Relaxed surfaces of Sc3RhO6 (R-3)

Miller indices refer to the conventional cell with roughly a = 8.8 Å, c = 10.3 Å. A slab's termination, or an adsorbate's site, needn't be the most stable one. Unless it was free, the lattice is the bulk crystal's, which may come from another functional.

A (21-31) slab (48 O, 8 Rh and 24 Sc atoms), relaxed in r2SCAN+rVV10 with the first 33 atoms held:
80
Lattice="6.136 0 0 -0.5758 13.5354 0 0 0 25.8763" pbc="T T F"
Sc 0.125 2.729 10.859
Sc 3.158 4.892 11.002
Sc 1.067 7.382 11.018
Rh 2.876 1.165 11.162
Sc 4.109 8.484 11.307
Sc 2.018 10.974 11.322
Sc 5.052 13.136 11.465
O -0.018 11.311 11.611
O 2.938 12.791 11.601
O 0.956 0.982 11.887
O 2.061 8.922 11.949
O 1.535 5.661 12.097
O 5.477 7.179 12.23
Rh 5.752 5.199 12.551
O -0.109 3.218 12.871
O 3.834 4.737 13.005
O 3.307 1.475 13.153
O 4.412 9.416 13.215
O 1.854 11.142 13.501
O 4.811 12.622 13.491
Sc -0.259 10.797 13.636
Sc 1.259 1.914 13.795
Sc 2.774 12.959 13.78
Rh 2.492 9.233 13.94
Sc 4.301 3.016 14.084
Sc 2.21 5.506 14.099
Sc 5.244 7.668 14.243
O 0.173 5.843 14.388
O 3.13 7.323 14.379
O 2.253 3.454 14.726
O 0.572 9.049 14.664
O 1.727 0.193 14.874
O 5.669 1.711 15.008
O 3.848 2.044 7.6
O 2.765 12.299 7.629
O 4.724 6.803 7.768
O 2.05 8.577 7.872
O 5.056 9.966 7.861
Sc -0.031 8.214 8.152
Sc 3.075 10.307 8.223
Rh 2.808 6.728 8.427
Sc 0.953 12.676 8.388
Sc 4.221 0.449 8.552
Sc 2.433 2.955 8.621
O 0.462 3.367 8.705
Sc 5.488 5.04 8.743
O 3.355 4.778 8.842
O 0.846 6.469 9.123
O 2.265 0.75 9.255
O 1.329 11.021 9.342
O 5.238 12.693 9.307
Rh 5.535 10.668 9.735
O -0.3 8.711 10.109
O 3.632 10.202 10.2
O 4.793 1.355 10.444
O 3.12 6.941 10.364
O 2.259 3.066 10.728
O 5.201 4.556 10.695
Rh 5.373 13.274 15.338
O -0.471 11.316 15.62
O 3.473 12.796 15.739
O 2.934 9.55 15.869
O 4.536 3.916 15.957
O 2.031 5.633 16.249
O 4.861 7.178 16.289
Sc 2.864 7.502 16.476
Rh 2.606 3.645 16.647
Sc -0.093 5.218 16.55
Sc 0.89 10.123 16.716
Sc 3.935 10.982 16.828
Sc 2.356 0.013 16.854
Sc 5.423 2.092 16.969
O 0.352 0.379 17.207
O 3.333 1.802 17.167
O 0.709 3.458 17.27
O 2.044 11.605 17.488
O 1.431 8.369 17.672
O 5.289 9.733 17.685
Rh 5.779 7.677 17.952
O 5.517 5.916 18.387

A (11-23) slab (48 O, 8 Rh and 24 Sc atoms), relaxed in r2SCAN+rVV10 with the first 30 atoms held:
80
Lattice="6.136 0 0 0.1919 13.8897 0 0 0 25.547" pbc="T T F"
O 5.669 3.242 10.947
O 5.387 13.093 11
O 3.322 1.097 11.132
Sc 1.259 4.458 11.126
O 4.026 10.806 11.226
Sc 3.35 12.811 11.342
Sc 5.435 1.239 11.475
Rh 5.944 11.269 11.679
Sc 0.125 7.41 11.884
Sc 2.402 9.727 12.016
O 1.727 11.732 12.133
Sc 4.301 4.191 12.233
O 2.238 7.552 12.227
O 6.027 5.407 12.412
O 0.365 9.445 12.359
O 2.253 3.557 12.684
O 0.764 0.845 12.863
Rh 2.684 1.573 13.033
O 4.604 2.3 13.202
O 3.307 13.478 13.381
O 5.195 7.59 13.706
O 5.669 11.628 13.653
O 3.322 9.483 13.839
Sc 1.259 12.844 13.832
O 3.834 5.303 13.933
Sc 3.158 7.308 14.049
Sc 5.435 9.625 14.181
Rh 5.752 5.766 14.386
Sc 6.069 1.906 14.591
Sc 2.21 4.224 14.723
O 1.252 11.788 7.685
O 3.295 10.279 7.82
Rh 3.2 12.158 8.129
O 5.88 8.65 8.196
O 4.585 13.397 8.203
O 5.351 4.794 8.378
Sc 1.296 9.907 8.43
O 3.449 6.585 8.464
O 3.943 2.556 8.552
Sc 3.377 4.558 8.739
Sc 5.491 6.799 8.817
Rh 5.838 2.975 9.01
Sc 0.191 12.924 9.061
Sc 2.489 1.412 9.342
O 1.668 3.414 9.397
Sc 4.428 9.663 9.419
O 0.364 1.129 9.628
O 2.344 13.212 9.578
O 6.144 10.879 9.728
O 2.393 9.044 10.016
O 0.914 6.339 10.193
Rh 2.838 7.071 10.336
O 4.754 7.798 10.524
O 3.306 5.082 10.738
O 2.015 1.982 14.912
O 1.531 6.203 14.938
Sc 4.317 12.538 14.939
O 0.134 3.912 14.998
O 6.008 13.821 15.176
O 2.253 12.013 15.389
O 0.811 9.244 15.571
Rh 2.714 10.021 15.713
O 4.647 10.698 15.911
O 3.166 8.086 15.985
O 3.107 3.791 16.489
O 5.447 6.082 16.538
Sc 2.946 1.648 16.631
O 5.107 2.074 16.553
Sc 5.013 4.088 16.564
O 3.955 13.606 16.723
Sc 1.166 7.356 16.761
Rh 5.722 0.185 17.119
Sc 6.239 10.272 17.236
Sc 2.229 12.495 17.367
Sc 4.152 7.389 17.522
O 1.481 0.686 17.571
O 2.153 10.483 17.622
O 0.255 12.278 17.75
O 5.81 8.46 17.922
O 2.424 6.726 18.081

A (11-20) slab (36 O, 6 Rh and 18 Sc atoms), relaxed in r2SCAN+rVV10 with the first 26 atoms held:
60
Lattice="6.136 0 0 -0.3839 8.5321 0 0 0 28.6981" pbc="T T F"
O 1.148 0.062 11.653
Sc 5.435 7.152 11.704
O 0.083 2.498 11.856
O 3.322 6.87 11.945
Sc 2.402 5.06 12.273
O 0.365 5.473 12.436
O 3.499 0.941 12.69
Sc 4.493 2.701 13.069
Sc 1.451 1.565 13.154
O 2.445 3.325 13.533
O 5.195 7.325 13.787
Sc 3.158 7.738 13.95
O 2.238 5.929 14.278
O 5.861 1.768 14.367
Sc 0.125 5.646 14.518
O 4.796 4.204 14.57
O 1.919 0.289 14.735
Rh 0 0 15.314
Rh 2.876 4.266 15.314
O 3.834 8.243 15.894
Sc 5.627 2.886 16.11
O 0.956 4.328 16.059
O -0.109 6.764 16.262
O 3.514 2.604 16.351
Sc 2.594 0.794 16.679
O 0.557 1.207 16.842
O -0.142 6.696 7.622
O 3.182 5.092 8.349
Sc 4.372 6.734 8.646
Sc 1.269 5.955 8.755
O 2.369 7.517 9.242
O 5.386 2.973 9.407
Sc 3.382 3.483 9.569
O 2.389 1.699 9.917
O 5.637 5.975 10.049
Sc 0.333 1.414 10.127
O 4.647 8.455 10.131
O 1.683 4.523 10.38
Rh 3.087 0.021 10.842
Rh 5.931 4.229 10.919
O 4.013 3.976 11.513
O 3.307 5.193 17.132
Sc 4.313 6.956 17.44
Sc 1.255 5.786 17.519
O 2.25 7.589 17.96
O 5.388 3 18.31
Sc 3.366 3.449 18.438
O 2.407 1.64 18.664
O 5.686 6.018 18.734
Sc 0.316 1.331 18.864
O 4.559 8.466 18.924
O 1.679 4.541 19.121
Rh 2.619 8.489 19.674
Rh 5.891 4.263 19.861
O 1.09 0.048 20.342
O 3.947 4.028 20.383
Sc 5.492 7.095 20.433
Sc 2.414 5.262 20.849
O 3.403 6.952 20.771
O 0.436 5.601 21.302
